Relaxed point defects in CaSiAlPd3 (P-6m2)

Each is one defect in a periodic cell, named by the atoms that it adds and removes. Nearby atoms may have rearranged, and its site needn't be the most stable one. Unless it was free, the lattice is the bulk crystal's, which may come from another functional.

One interstitial He atom (Al2Ca2HePd6Si2), relaxed in r2SCAN with the lattice free:
13
Lattice="-2.8193 -4.977 -0.0084 5.708 -0.0393 -0.0018 -0.0029 0.0145 7.3883" pbc="T T T"
Ca 2.851 -4.86 0.07
Pd 0.056 -4.934 1.483
Pd 1.491 -2.409 1.803
Pd 4.292 -2.433 2.101
Ca 0.049 -0.037 3.414
Al 0.166 -3.543 3.654
Si 2.804 -1.274 3.659
Pd 4.335 -2.359 5.158
He 3.018 -4.759 5.421
Pd 1.493 -2.355 5.483
Pd 0.096 -4.898 5.83
Al -0.153 -2.962 7.335
Si 3.098 -1.808 7.327
